Relaxed crystal structures

La3VSb5 (P63/mcm), relaxed in r2SCAN+rVV10:
{"group": "P6_3/mcm", "cell": {"a": 9.519, "c": 6.314}, "sites": [["La", "6g", 0.6196, 0, 0.25], ["V", "2b", 0, 0, 0], ["Sb", "6g", 0.2458, 0, 0.25], ["Sb", "4d", "1/3", "2/3", 0]]}

La3TaSb5 (P63/mcm), relaxed in r2SCAN+rVV10:
{"group": "P6_3/mcm", "cell": {"a": 9.582, "c": 6.246}, "sites": [["La", "6g", 0.6174, 0, 0.25], ["Ta", "2b", 0, 0, 0], ["Sb", "6g", 0.253, 0, 0.25], ["Sb", "4d", "1/3", "2/3", 0]]}

La3TaBi2Sb3 (P63/mcm), relaxed in r2SCAN+rVV10:
{"group": "P6_3/mcm", "cell": {"a": 9.678, "c": 6.313}, "sites": [["La", "6g", 0.6223, 0, 0.25], ["Ta", "2b", 0, 0, 0], ["Sb", "6g", 0.2517, 0, 0.25], ["Bi", "4d", "1/3", "2/3", 0]]}

La2ZnSb (Fm-3m), relaxed in r2SCAN+rVV10:
{"group": "Fm-3m", "cell": {"a": 7.67}, "sites": [["La", "8c", 0.25, 0.25, 0.25], ["Zn", "4a", 0, 0, 0], ["Sb", "4b", 0.5, 0.5, 0.5]]}

LaSb (Pm-3m), relaxed in r2SCAN+rVV10:
{"group": "Pm-3m", "cell": {"a": 3.951}, "sites": [["La", "1a", 0, 0, 0], ["Sb", "1b", 0.5, 0.5, 0.5]]}
